Relaxed point defects in Sn3ZnO7 (P-1)

Each is one defect in a periodic cell, named by the atoms that it adds and removes. Nearby atoms may have rearranged, and its site needn't be the most stable one. Unless it was free, the lattice is the bulk crystal's, which may come from another functional.

One Zn vacancy (O56Sn24Zn7, charge -2), loosely relaxed in r2SCAN:
87
Lattice="-6.4436 4.1816 -6.3668 7.4305 -2.664 -6.488 -9.4558 -7.0644 -0.085" pbc="T T T"
Sn -7.529 -4.556 -12.082
O -1.092 0.009 -12.146
Sn -2.83 -1.002 -11.986
O -4.548 -2.201 -11.906
O -1.697 -2.593 -11.253
O -5.856 -4.764 -10.796
O -8.503 -5.253 -10.421
Zn -0.719 0.884 -10.428
Sn -5.673 -2.655 -10.27
Sn 0.153 -2.602 -10.259
O -2.995 -0.466 -9.987
O 2.839 -0.409 -9.967
O -0.256 -0.793 -9.353
O -6.261 -1.049 -9.255
Sn -7.021 -5.675 -9.147
Sn -3.448 1.353 -9.086
O -9.974 -3.139 -8.977
O -4.18 -3.115 -9.008
O 1.633 -3.04 -8.998
Zn -8.297 -2.14 -8.883
Zn -2.556 -2.113 -8.874
Zn 3.284 -2.092 -8.833
O -12.644 -3.605 -8.612
O -6.836 -3.648 -8.595
O -1.011 -3.502 -8.641
O -5.166 -5.679 -8.158
O -1.57 1.342 -8.088
O -7.43 1.292 -7.964
Sn -4.03 -7.259 -7.454
O -8.149 -6.126 -7.516
O -2.298 -6.089 -7.536
Sn -6.254 -0.294 -7.4
Sn -0.427 -0.246 -7.364
O -4.513 0.865 -7.421
Sn -10.986 -3.821 -7.337
Sn -5.161 -3.763 -7.33
Sn 0.658 -3.704 -7.302
O -2.176 -1.226 -7.169
O -7.99 -1.31 -7.117
O 3.674 -1.182 -7.134
O -2.884 -8.765 -6.715
O 0.752 -1.73 -6.684
O -10.937 -1.868 -6.622
O -5.107 -1.805 -6.621
O 2.5 -3.673 -6.377
O -9.217 -3.799 -6.285
O -3.374 -3.727 -6.32
O -5.568 3.221 -6.215
O -12.159 -4.351 -5.791
O -6.317 -4.287 -5.77
O -0.447 -4.339 -5.836
Sn -8.052 -5.301 -5.567
Sn -2.174 -5.206 -5.565
Sn -9.152 -1.834 -5.597
Sn -3.327 -1.766 -5.602
Sn 2.489 -1.739 -5.582
O -3.935 -6.406 -5.53
Sn -4.444 1.704 -5.474
O -6.176 0.532 -5.412
O -0.342 0.598 -5.422
O -6.894 -6.868 -4.866
O -1.091 -6.867 -4.867
O -3.316 0.149 -4.775
O -1.698 -1.914 -4.361
O -7.48 -2.033 -4.312
O 4.244 -1.894 -4.336
Zn -11.751 -3.505 -4.066
Zn -5.912 -3.411 -4.047
O 1.553 -2.397 -3.959
Sn -5.018 -6.892 -3.888
O -10.123 -2.508 -3.931
O -4.284 -2.443 -3.92
Sn -1.441 0.08 -3.784
O -8.236 -4.741 -3.591
O -2.533 -4.745 -3.605
O -11.313 -5.16 -2.958
O -5.514 -5.118 -2.975
Sn -2.692 -2.91 -2.76
Sn -8.623 -2.937 -2.671
Zn -7.735 -6.407 -2.501
O 0.054 -0.288 -2.503
O -2.588 -0.784 -2.136
O -6.742 -2.943 -1.75
O -3.867 -3.362 -1.084
Sn -5.609 -4.52 -1.006
Sn -0.929 -0.987 -0.852
O -7.361 -5.519 -0.773

One Zn vacancy (O56Sn24Zn7, charge -1, atomic moments summing to 0.8 μB), loosely relaxed in r2SCAN:
87
Lattice="-6.4436 4.1816 -6.3668 7.4305 -2.664 -6.488 -9.4558 -7.0644 -0.085" pbc="T T T"
O -1.105 0.029 -12.155
Sn -7.526 -4.553 -12.078
Sn -2.823 -1.005 -11.98
O -4.542 -2.19 -11.9
O -1.701 -2.581 -11.225
O -5.857 -4.756 -10.793
O -8.51 -5.245 -10.42
Zn -0.706 0.877 -10.44
Sn -5.671 -2.644 -10.265
Sn 0.166 -2.608 -10.247
O -3.068 -0.427 -9.984
O 2.843 -0.397 -9.974
O -6.233 -1.024 -9.261
O -0.29 -0.802 -9.349
Sn -7.017 -5.665 -9.146
O -10 -3.152 -8.989
O -4.177 -3.113 -9.009
O 1.633 -3.027 -8.951
Sn -3.393 1.345 -9.029
Zn -8.31 -2.149 -8.889
Zn -2.553 -2.118 -8.871
Zn 3.305 -2.097 -8.902
O -12.675 -3.643 -8.62
O -6.841 -3.643 -8.584
O -1.009 -3.499 -8.638
O -5.148 -5.68 -8.177
O -1.533 1.356 -8.086
O -7.427 1.283 -7.969
Sn -3.997 -7.253 -7.487
O -8.126 -6.152 -7.508
O -2.28 -6.086 -7.534
Sn -6.261 -0.308 -7.394
Sn -0.418 -0.245 -7.361
O -4.523 0.877 -7.429
Sn -10.984 -3.803 -7.326
Sn -5.156 -3.768 -7.334
Sn 0.629 -3.709 -7.279
O -2.183 -1.203 -7.176
O 3.712 -1.192 -7.191
O -8.006 -1.303 -7.125
O -2.853 -8.773 -6.77
O -10.933 -1.853 -6.626
O -5.114 -1.812 -6.611
O 0.751 -1.727 -6.646
O -9.211 -3.788 -6.29
O -3.374 -3.732 -6.318
O 2.435 -3.654 -6.237
O -5.566 3.222 -6.215
O -12.159 -4.345 -5.797
O -6.3 -4.335 -5.769
O -0.455 -4.312 -5.799
Sn 2.532 -1.693 -5.66
Sn -8.061 -5.295 -5.572
Sn -2.171 -5.205 -5.561
Sn -9.15 -1.822 -5.594
Sn -3.328 -1.767 -5.605
O -3.935 -6.44 -5.536
Sn -4.444 1.71 -5.473
O -6.176 0.535 -5.409
O -0.339 0.602 -5.43
O -1.091 -6.863 -4.861
O -6.939 -6.914 -4.84
O -3.319 0.152 -4.774
O -1.695 -1.919 -4.37
O -7.47 -2.031 -4.314
O 4.156 -1.933 -4.33
Zn -11.751 -3.497 -4.069
Zn -5.902 -3.416 -4.067
Sn -5.031 -6.884 -3.893
O -10.114 -2.508 -3.932
O -4.282 -2.439 -3.916
O 1.438 -2.412 -3.925
Sn -1.431 0.069 -3.8
O -2.543 -4.758 -3.6
O -8.231 -4.741 -3.594
O -11.27 -5.17 -2.981
O -5.533 -5.129 -2.971
Sn -2.687 -2.914 -2.766
Sn -8.612 -2.932 -2.671
O 0.118 -0.396 -2.573
Zn -7.751 -6.377 -2.48
O -2.562 -0.776 -2.143
O -6.743 -2.936 -1.735
O -3.881 -3.318 -1.085
Sn -5.607 -4.504 -1.002
Sn -0.91 -1.003 -0.865
O -7.346 -5.525 -0.765

One Sn vacancy (O56Sn23Zn8, charge -4), loosely relaxed in r2SCAN:
87
Lattice="-6.4436 4.1816 -6.3668 7.4305 -2.664 -6.488 -9.4558 -7.0644 -0.085" pbc="T T T"
O -1.164 0.026 -12.179
Sn -7.511 -4.467 -11.968
O -4.563 -2.094 -12.01
Sn -2.886 -1.041 -11.954
O -1.646 -2.59 -11.283
O -5.981 -5.066 -10.799
O -8.601 -5.275 -10.393
Zn -0.764 0.813 -10.438
Sn 0.155 -2.608 -10.243
O -2.91 -0.385 -9.964
O 2.739 -0.528 -9.928
O -0.232 -0.82 -9.328
Sn -7.051 -5.693 -9.168
O -6.198 -0.83 -9.2
Zn -7.933 -2.195 -9.144
O -4.108 -3.248 -9.035
O -9.955 -3.054 -8.98
O 1.646 -3.075 -8.991
Sn -3.413 1.373 -9.039
Zn -2.696 -2.111 -8.86
Zn 3.286 -2.111 -8.844
O -12.651 -3.611 -8.594
O -0.984 -3.51 -8.636
O -7.018 -3.792 -8.412
O -5.191 -5.729 -8.181
O -1.525 1.352 -8.088
O -7.408 1.37 -7.966
O -2.313 -6.062 -7.574
Sn -4.045 -7.242 -7.489
O -8.116 -6.24 -7.489
Sn -5.206 -3.708 -7.505
Sn -0.417 -0.264 -7.357
O -4.49 0.933 -7.386
Sn -10.935 -3.799 -7.35
Sn 0.679 -3.745 -7.328
Sn -6.257 -0.26 -7.323
O -7.985 -1.303 -7.185
O -2.164 -1.235 -7.163
O 3.692 -1.22 -7.141
O -2.878 -8.719 -6.723
O -10.933 -1.879 -6.599
O -5.101 -1.783 -6.606
O 0.721 -1.778 -6.624
O -9.191 -3.814 -6.289
O -3.423 -3.735 -6.279
O 2.477 -3.641 -6.338
O -5.587 3.259 -6.183
O -12.074 -4.4 -5.792
O -6.251 -4.31 -5.795
O -0.543 -4.212 -5.836
Sn -9.106 -1.825 -5.655
O -4.05 -6.393 -5.56
Sn -7.996 -5.289 -5.61
Sn -2.274 -5.247 -5.602
Sn -3.318 -1.8 -5.608
Sn 2.511 -1.713 -5.603
O -6.16 0.562 -5.384
O -0.306 0.579 -5.417
Sn -4.414 1.771 -5.437
O -6.914 -6.889 -4.838
O -1.331 -6.826 -4.834
O -3.271 0.125 -4.804
O -7.434 -2.029 -4.332
O -1.613 -1.962 -4.325
O 4.176 -1.895 -4.31
Zn -0.018 -3.586 -4.076
Zn -11.752 -3.364 -4.079
Zn -5.867 -3.437 -4.104
O -10.058 -2.52 -3.998
Sn -5.02 -6.872 -3.86
O -4.273 -2.4 -3.905
O 1.531 -2.421 -3.947
Sn -1.433 0.13 -3.792
O -8.214 -4.738 -3.613
O -2.408 -4.641 -3.638
O -11.304 -5.123 -2.995
O -5.52 -5.093 -2.939
Sn -8.615 -2.923 -2.705
Sn -2.73 -2.88 -2.699
Zn -7.752 -6.354 -2.456
O 0.062 -0.278 -2.514
O -2.58 -0.742 -2.163
O -6.783 -2.949 -1.729
O -3.849 -3.348 -1.11
Sn -5.627 -4.511 -0.927
Sn -0.925 -0.928 -0.821
O -7.381 -5.515 -0.738

One Sn vacancy (O56Sn23Zn8, charge -3, atomic moments summing to 0.8 μB), loosely relaxed in r2SCAN:
87
Lattice="-6.4436 4.1816 -6.3668 7.4305 -2.664 -6.488 -9.4558 -7.0644 -0.085" pbc="T T T"
O -1.136 0.006 -12.188
Sn -7.499 -4.471 -11.966
O -4.56 -2.072 -12.02
Sn -2.879 -1.022 -11.977
O -1.668 -2.581 -11.262
O -5.956 -5.055 -10.786
Zn -0.743 0.827 -10.458
O -8.579 -5.276 -10.383
Sn 0.157 -2.601 -10.253
O -2.92 -0.392 -9.98
O 2.751 -0.529 -9.927
O -0.249 -0.824 -9.334
Sn -7.029 -5.701 -9.164
O -6.124 -0.952 -9.178
O -4.271 -2.984 -9.053
Zn -7.972 -2.24 -9.138
O 1.641 -3.085 -9.005
O -9.953 -3.046 -8.983
Sn -3.409 1.366 -9.041
Zn -2.599 -2.105 -8.902
Zn 3.282 -2.114 -8.833
O -12.651 -3.617 -8.598
O -1.017 -3.497 -8.639
O -7.015 -3.802 -8.382
O -5.124 -5.661 -8.188
O -1.52 1.353 -8.096
O -7.364 1.35 -8.012
O -2.304 -6.068 -7.568
Sn -4.036 -7.244 -7.482
O -8.11 -6.228 -7.486
Sn -10.936 -3.8 -7.357
Sn -5.265 -3.72 -7.405
Sn -0.413 -0.256 -7.362
O -4.491 0.902 -7.392
Sn 0.681 -3.743 -7.332
Sn -6.258 -0.277 -7.312
O -7.989 -1.309 -7.18
O -2.171 -1.232 -7.179
O 3.674 -1.175 -7.149
O -2.879 -8.729 -6.717
O -10.945 -1.88 -6.595
O -5.108 -1.803 -6.583
O 0.719 -1.777 -6.637
O -3.405 -3.734 -6.374
O 2.494 -3.624 -6.367
O -9.22 -3.803 -6.239
O -5.573 3.254 -6.185
O -12.077 -4.419 -5.807
O -0.53 -4.224 -5.839
O -6.272 -4.322 -5.734
O -4.054 -6.37 -5.556
Sn -8.023 -5.298 -5.596
Sn -2.263 -5.253 -5.61
Sn -9.134 -1.809 -5.643
Sn -3.3 -1.804 -5.612
Sn 2.5 -1.71 -5.602
O -6.166 0.557 -5.391
O -0.319 0.576 -5.422
Sn -4.416 1.756 -5.443
O -6.932 -6.895 -4.824
O -1.335 -6.835 -4.824
O -3.284 0.116 -4.797
O -7.465 -2.024 -4.331
O -1.614 -1.954 -4.337
O 4.175 -1.899 -4.321
Zn -0.003 -3.66 -4.057
Zn -11.741 -3.422 -4.116
Zn -5.898 -3.423 -4.043
O 1.523 -2.462 -3.952
Sn -5.031 -6.877 -3.863
O -4.257 -2.453 -3.933
O -10.122 -2.423 -3.93
Sn -1.437 0.124 -3.793
O -8.241 -4.732 -3.607
O -2.293 -4.613 -3.649
O -11.306 -5.123 -2.993
O -5.521 -5.101 -2.93
Sn -8.629 -2.929 -2.707
Sn -2.718 -2.872 -2.704
O 0.063 -0.277 -2.52
Zn -7.754 -6.354 -2.449
O -2.578 -0.753 -2.156
O -6.782 -2.939 -1.757
O -3.834 -3.357 -1.117
Sn -5.629 -4.506 -0.928
Sn -0.905 -0.939 -0.831
O -7.382 -5.507 -0.737

One interstitial O atom (O57Sn24Zn8, charge -2), loosely relaxed in r2SCAN:
89
Lattice="-6.4436 4.1816 -6.3668 7.4305 -2.664 -6.488 -9.4558 -7.0644 -0.085" pbc="T T T"
Sn -7.562 -4.545 -12.076
O -1.147 -0.054 -12.149
Sn -2.997 -0.997 -11.927
O -4.095 -2.884 -11.838
O -1.635 -2.553 -11.167
O -5.923 -4.733 -10.79
O -8.553 -5.269 -10.436
Sn -5.595 -2.493 -10.448
Zn -0.727 0.765 -10.436
Sn 0.183 -2.66 -10.196
O 2.85 -0.404 -9.952
O -2.895 -0.42 -9.927
O -0.177 -0.833 -9.298
Sn -7.054 -5.635 -9.159
O -6.288 -0.9 -9.232
O -9.94 -3.252 -9.057
O -4.256 -2.954 -9.019
Sn -3.409 1.347 -9.041
O 1.635 -3.124 -8.931
Zn -2.504 -2.186 -8.899
Zn -8.355 -2.139 -8.824
Zn 3.223 -2.093 -8.763
O -12.629 -3.651 -8.599
O -6.903 -3.577 -8.631
O -0.973 -3.556 -8.603
O -5.16 -5.607 -8.233
O -1.55 1.283 -8.05
O -7.445 1.31 -7.999
Sn -4.038 -7.209 -7.504
O -8.154 -6.131 -7.503
O -2.314 -6.068 -7.534
Sn -5.251 -3.688 -7.4
O -4.543 0.894 -7.415
Sn -10.914 -3.905 -7.343
Sn -6.303 -0.267 -7.292
Sn -0.397 -0.309 -7.334
Sn 0.734 -3.824 -7.154
O -2.163 -1.271 -7.172
O 3.643 -1.025 -7.171
O -8.03 -1.285 -7.069
O -10.795 -1.957 -6.895
O -2.917 -8.739 -6.729
O 2.742 -3.492 -6.558
O -5.14 -1.774 -6.593
O 0.762 -1.787 -6.585
O -3.52 -3.744 -6.325
O -9.213 -3.794 -6.216
O -5.609 3.216 -6.196
O -0.876 -3.894 -5.901
O -12.154 -4.325 -5.792
O -6.33 -4.328 -5.816
Sn -2.313 -5.213 -5.58
Sn -9.259 -1.755 -5.556
Sn -3.308 -1.805 -5.618
Sn 2.565 -1.7 -5.607
O -3.985 -6.429 -5.529
Sn -8.065 -5.306 -5.546
Sn -4.432 1.722 -5.456
O -6.16 0.542 -5.354
O -0.34 0.567 -5.403
O 1.287 -4.963 -5.262
O -1.061 -6.782 -4.969
O -6.922 -6.886 -4.811
O -3.283 0.127 -4.821
O -7.485 -2.081 -4.3
O -1.676 -1.95 -4.281
O 4.212 -1.921 -4.322
Zn 0.043 -3.563 -4.181
Zn -11.807 -3.442 -4.059
Zn -5.91 -3.446 -4.125
Sn -5.029 -6.917 -3.859
O -10.151 -2.488 -3.889
O -4.304 -2.435 -3.941
O 1.557 -2.39 -3.944
Sn -1.469 0.109 -3.765
O -8.226 -4.759 -3.558
O -2.508 -4.711 -3.581
O -11.291 -5.122 -2.984
O -5.492 -5.11 -2.999
Sn -8.607 -2.94 -2.669
Sn -2.799 -2.871 -2.687
Zn -7.768 -6.455 -2.494
O 0.02 -0.32 -2.491
O -2.622 -0.743 -2.137
O -6.801 -3.012 -1.585
O -3.951 -3.322 -1.069
Sn -5.595 -4.618 -0.998
O -7.355 -5.598 -0.774
Sn -0.982 -0.978 -0.816

One interstitial O atom (O57Sn24Zn8, charge -1, atomic moments summing to 0.9 μB), loosely relaxed in r2SCAN:
89
Lattice="-6.4436 4.1816 -6.3668 7.4305 -2.664 -6.488 -9.4558 -7.0644 -0.085" pbc="T T T"
O -1.134 -0.035 -12.152
Sn -7.56 -4.545 -12.078
Sn -2.932 -1.006 -11.926
O -4.212 -2.815 -11.848
O -1.656 -2.579 -11.219
O -5.919 -4.745 -10.785
O -8.55 -5.241 -10.423
Zn -0.718 0.8 -10.442
Sn -5.673 -2.558 -10.32
Sn 0.164 -2.632 -10.22
O 2.846 -0.397 -9.965
O -2.901 -0.443 -9.93
O -0.196 -0.818 -9.316
Sn -7.048 -5.641 -9.16
O -6.244 -0.853 -9.241
Sn -3.409 1.337 -9.051
O -9.975 -3.202 -9.023
O 1.639 -3.093 -8.972
O -4.233 -3.001 -9.002
Zn -2.519 -2.171 -8.864
Zn -8.379 -2.131 -8.831
Zn 3.238 -2.068 -8.815
O -12.649 -3.647 -8.608
O -6.87 -3.545 -8.642
O -0.979 -3.541 -8.616
O -5.174 -5.618 -8.207
O -1.551 1.303 -8.063
O -7.441 1.31 -8.005
Sn -4.038 -7.215 -7.493
O -8.145 -6.129 -7.509
O -2.312 -6.063 -7.527
Sn -5.22 -3.711 -7.367
O -4.531 0.893 -7.415
Sn -10.943 -3.882 -7.336
Sn -6.287 -0.267 -7.297
Sn -0.399 -0.286 -7.347
Sn 0.722 -3.78 -7.24
O -2.154 -1.263 -7.152
O 3.66 -1.074 -7.175
O -8.011 -1.291 -7.093
O -10.849 -1.94 -6.774
O -2.908 -8.741 -6.734
O -5.128 -1.782 -6.594
O 0.76 -1.773 -6.612
O 2.669 -3.549 -6.514
O -9.201 -3.805 -6.256
O -3.467 -3.735 -6.314
O -5.605 3.221 -6.197
O -0.761 -3.966 -5.874
O -12.151 -4.34 -5.784
O -6.333 -4.317 -5.806
Sn -8.063 -5.313 -5.552
Sn -2.288 -5.22 -5.577
Sn -9.189 -1.812 -5.573
Sn -3.31 -1.792 -5.605
Sn 2.555 -1.709 -5.623
O -3.983 -6.42 -5.526
Sn -4.434 1.722 -5.463
O -6.165 0.547 -5.369
O -0.34 0.572 -5.408
O 1.308 -5.159 -5.25
O -1.086 -6.798 -4.933
O -6.927 -6.896 -4.827
O -3.289 0.126 -4.793
O -7.477 -2.069 -4.298
O -1.659 -1.965 -4.277
O 4.203 -1.926 -4.328
Zn -11.791 -3.443 -4.067
Zn -5.917 -3.433 -4.114
Zn -0.08 -3.448 -4.104
O 1.56 -2.452 -3.98
Sn -5.046 -6.922 -3.872
O -10.136 -2.492 -3.908
O -4.302 -2.435 -3.934
Sn -1.464 0.12 -3.768
O -8.22 -4.755 -3.566
O -2.46 -4.687 -3.585
O -11.29 -5.118 -2.978
O -5.476 -5.105 -3.009
Sn -8.616 -2.944 -2.666
Sn -2.812 -2.864 -2.668
Zn -7.78 -6.448 -2.491
O 0.027 -0.335 -2.509
O -2.622 -0.749 -2.138
O -6.792 -2.993 -1.612
O -3.95 -3.342 -1.052
Sn -5.612 -4.611 -1.029
O -7.37 -5.575 -0.782
Sn -0.97 -0.975 -0.827

One interstitial Zn atom (O56Sn24Zn9, charge +2), loosely relaxed in r2SCAN:
89
Lattice="-6.4436 4.1816 -6.3668 7.4305 -2.664 -6.488 -9.4558 -7.0644 -0.085" pbc="T T T"
O -1.086 -0.027 -12.163
Sn -7.568 -4.564 -12.087
Sn -2.761 -1.091 -11.998
O -4.613 -2.159 -11.831
O -1.688 -2.645 -11.269
O -7.496 -2.69 -11.216
O -5.877 -4.867 -10.811
Zn -0.662 0.846 -10.452
O -8.507 -5.241 -10.414
Sn 0.158 -2.624 -10.303
Sn -5.659 -2.906 -10.192
O -3.13 -0.515 -10.014
O 2.785 -0.447 -10.007
O -0.315 -0.84 -9.365
O -6.053 -1.056 -9.327
Sn -7.045 -5.74 -9.137
O -10.024 -3.159 -8.985
O -4.144 -3.233 -8.955
O 1.639 -3.056 -9.033
Sn -3.281 1.311 -9.024
Zn -8.355 -2.226 -8.887
Zn -2.561 -2.164 -8.873
Zn 3.258 -2.077 -8.914
O -1.013 -3.527 -8.655
O -12.674 -3.666 -8.618
O -6.84 -3.667 -8.588
O -5.208 -5.709 -8.136
O -1.481 1.332 -8.075
O -8.122 -6.212 -7.493
O -2.276 -6.075 -7.503
O -4.538 0.871 -7.489
Sn -4.017 -7.219 -7.449
Sn 0.639 -3.707 -7.405
Sn -6.245 -0.345 -7.394
Sn -0.404 -0.292 -7.361
Sn -10.988 -3.816 -7.32
Sn -5.152 -3.832 -7.275
O -8.004 -1.283 -7.19
O -2.186 -1.225 -7.184
O 3.739 -1.247 -7.209
O -2.887 -8.756 -6.774
O -10.948 -1.87 -6.586
O -5.126 -1.852 -6.641
O 0.767 -1.786 -6.618
O -9.19 -3.822 -6.327
O -3.345 -3.746 -6.284
O -5.616 3.226 -6.274
O 2.403 -3.767 -6.246
O -12.145 -4.428 -5.795
O -0.422 -4.247 -5.788
O -6.316 -4.363 -5.742
Sn 2.602 -1.743 -5.677
Sn -8.067 -5.34 -5.563
Sn -9.113 -1.88 -5.626
Sn -3.352 -1.776 -5.643
O -3.937 -6.429 -5.506
Sn -2.174 -5.239 -5.544
O -6.208 0.534 -5.474
Sn -4.488 1.722 -5.523
O -0.352 0.555 -5.418
O -6.929 -6.958 -4.854
O -3.386 0.128 -4.802
Zn 1.089 -4.394 -4.556
O -1.71 -1.876 -4.352
O -7.463 -2.054 -4.326
O 4.219 -1.968 -4.339
Zn -11.736 -3.48 -4.123
Zn -5.94 -3.441 -4.051
O 1.659 -2.56 -3.993
O -10.104 -2.525 -3.961
O -4.309 -2.449 -3.961
Sn -5.056 -6.896 -3.881
Sn -1.571 0.257 -3.836
O -8.259 -4.788 -3.585
O -2.418 -4.728 -3.581
Zn -0.042 -2.149 -3.505
O -11.313 -5.081 -2.958
O -5.518 -5.121 -2.956
Sn -8.64 -2.971 -2.685
Sn -2.834 -2.934 -2.727
O 0.007 -0.35 -2.625
Zn -7.763 -6.409 -2.481
O -2.621 -0.797 -2.159
O -0.908 -2.867 -1.791
O -6.773 -2.965 -1.709
O -3.906 -3.385 -1.058
Sn -5.653 -4.554 -0.98
Sn -0.992 -0.95 -0.866
O -7.38 -5.56 -0.763

One interstitial Sn atom (O56Sn25Zn8, charge +4), loosely relaxed in r2SCAN:
89
Lattice="-6.4436 4.1816 -6.3668 7.4305 -2.664 -6.488 -9.4558 -7.0644 -0.085" pbc="T T T"
Sn -7.565 -4.57 -12.09
Sn -2.629 -1.12 -12.065
O -1.035 0.01 -12.131
O -4.608 -2.136 -11.762
O -7.439 -2.692 -11.214
O -1.678 -2.658 -11.24
O -5.867 -4.952 -10.824
O -8.483 -5.224 -10.394
Zn -0.646 0.895 -10.406
Sn 0.18 -2.613 -10.302
Sn -5.648 -3.065 -10.156
O -3.243 -0.492 -10.07
O 2.756 -0.473 -10.004
O -0.391 -0.856 -9.362
O -6.028 -1.105 -9.322
Sn -7.043 -5.788 -9.115
O -10.03 -3.149 -8.981
O 1.668 -3.049 -9.047
Sn -3.258 1.371 -8.982
O -4.12 -3.243 -8.929
Zn -8.348 -2.258 -8.863
Zn -2.534 -2.188 -8.853
Zn 3.299 -2.086 -8.942
O -6.829 -3.697 -8.569
O -12.673 -3.642 -8.602
O -1.004 -3.535 -8.641
O -5.2 -5.715 -8.127
O -1.447 1.349 -8.095
O -8.11 -6.249 -7.471
O -2.254 -6.072 -7.477
Sn 0.646 -3.686 -7.458
O -4.539 0.871 -7.501
Sn -4.002 -7.214 -7.449
Sn -0.408 -0.293 -7.35
Sn -10.974 -3.792 -7.307
Sn -6.249 -0.334 -7.345
Sn -5.128 -3.853 -7.241
O -8.001 -1.276 -7.187
O 3.765 -1.27 -7.221
O -2.201 -1.198 -7.196
O -2.885 -8.744 -6.754
O -5.122 -1.856 -6.645
O -10.939 -1.845 -6.557
O 0.78 -1.806 -6.611
O -9.174 -3.817 -6.334
O -3.306 -3.742 -6.273
O -5.598 3.234 -6.289
O 2.394 -3.801 -6.196
O -12.114 -4.458 -5.798
O -6.307 -4.378 -5.73
O -0.354 -4.247 -5.746
Sn 2.616 -1.682 -5.696
Sn -8.066 -5.334 -5.557
Sn -9.089 -1.896 -5.611
Sn -3.348 -1.764 -5.643
O -3.936 -6.43 -5.497
Sn -2.181 -5.262 -5.526
O -6.207 0.557 -5.469
Sn -4.479 1.738 -5.52
O -0.341 0.552 -5.42
O -6.937 -6.952 -4.828
O -3.399 0.132 -4.79
Sn 1.231 -4.475 -4.551
O -1.691 -1.866 -4.367
O -7.444 -2.043 -4.312
O 4.184 -1.973 -4.326
Zn -11.694 -3.513 -4.126
Zn -5.931 -3.426 -4.067
O 1.62 -2.561 -3.979
O -4.294 -2.454 -3.966
Sn -5.056 -6.874 -3.873
O -10.091 -2.52 -3.949
Sn -1.576 0.273 -3.855
O -8.242 -4.775 -3.58
O -2.347 -4.736 -3.57
Zn -0.053 -2.06 -3.447
O -11.319 -5.086 -2.951
O -5.493 -5.097 -2.967
Sn -2.812 -2.935 -2.752
Sn -8.632 -2.976 -2.671
O 0 -0.299 -2.615
Zn -7.766 -6.385 -2.471
O -2.61 -0.82 -2.151
O -0.893 -2.866 -1.78
O -6.77 -2.957 -1.662
O -3.902 -3.383 -1.072
Sn -5.643 -4.564 -1.008
Sn -0.978 -0.925 -0.864
O -7.362 -5.554 -0.752

One interstitial Sn atom (O56Sn25Zn8, charge +2), loosely relaxed in r2SCAN:
89
Lattice="-6.4436 4.1816 -6.3668 7.4305 -2.664 -6.488 -9.4558 -7.0644 -0.085" pbc="T T T"
O -1.07 -0.031 -12.227
Sn -7.482 -4.635 -11.981
Sn -2.805 -1.021 -12.02
O -4.545 -2.177 -11.901
O -1.676 -2.6 -11.259
O -7.509 -2.731 -11.2
O -5.897 -4.889 -10.647
Zn -0.721 0.79 -10.509
Sn 0.204 -2.588 -10.292
O -8.463 -5.291 -10.185
Sn -5.668 -2.593 -10.232
O 2.709 -0.872 -10.063
O -2.87 -0.425 -10.047
O -5.939 -0.762 -9.425
O -0.164 -0.776 -9.368
Sn -6.712 -6.29 -9.123
O -4.141 -3.162 -9.07
Sn -3.405 1.317 -9.138
O 1.616 -3.167 -9.021
O -10.089 -3.029 -8.984
Zn -2.535 -2.145 -8.976
Zn 3.284 -2.337 -8.806
O -12.718 -3.59 -8.691
O -1.012 -3.52 -8.66
Sn -8.504 -4.085 -8.521
O -6.688 -3.387 -8.537
Zn -9.586 -1.165 -8.5
O -5.001 -5.699 -8.162
O -7.375 1.282 -8.115
O -1.507 1.468 -8.093
O -8.11 -5.968 -7.611
Sn -3.92 -7.326 -7.451
O -2.207 -6.141 -7.513
Sn -6.275 -0.386 -7.466
O -4.524 0.866 -7.514
Sn -0.446 -0.229 -7.395
Sn -5.047 -3.812 -7.336
Sn 0.632 -3.693 -7.341
O -8.065 -1.352 -7.254
O -2.165 -1.223 -7.282
O 3.593 -1.03 -7.319
Sn -11.278 -3.744 -7.244
O -2.839 -8.835 -6.651
O -10.862 -1.803 -6.7
O -5.062 -1.842 -6.701
O 0.754 -1.715 -6.703
O -9.185 -3.808 -6.514
O 2.523 -3.678 -6.444
O -3.28 -3.759 -6.331
O -5.577 3.157 -6.091
O -6.286 -4.318 -5.794
O -0.436 -4.285 -5.778
O -12.25 -4.342 -5.671
Sn -3.257 -1.789 -5.708
Sn 2.548 -1.746 -5.702
Sn -2.167 -5.288 -5.565
Sn -9.064 -1.816 -5.595
Sn -4.451 1.542 -5.571
O -3.91 -6.446 -5.52
Sn -8.034 -5.282 -5.48
O -6.209 0.435 -5.523
O -0.304 0.656 -5.469
O -6.936 -6.908 -4.962
O -3.169 0.097 -4.929
O -1.574 -1.903 -4.386
O 4.239 -1.895 -4.399
O -7.433 -2.055 -4.334
Zn -5.852 -3.38 -4.105
Zn -0.09 -3.318 -4.096
Sn -5.151 -6.881 -3.993
Zn -11.696 -3.427 -4.019
O -10.025 -2.608 -4.032
O 1.582 -2.386 -4.04
O -4.265 -2.334 -4.008
Sn -1.405 0.166 -3.83
O -2.345 -4.51 -3.666
O -8.129 -4.754 -3.524
O -11.281 -5.122 -2.98
O -5.275 -5.072 -2.948
Sn -2.746 -2.694 -2.779
Sn -8.598 -2.922 -2.671
O 0.059 -0.321 -2.538
Zn -7.809 -6.402 -2.409
O -2.532 -0.733 -2.151
O -6.781 -2.945 -1.689
O -3.836 -3.422 -1.148
Sn -5.706 -4.471 -0.951
Sn -0.833 -1.045 -0.862
O -7.286 -5.665 -0.686
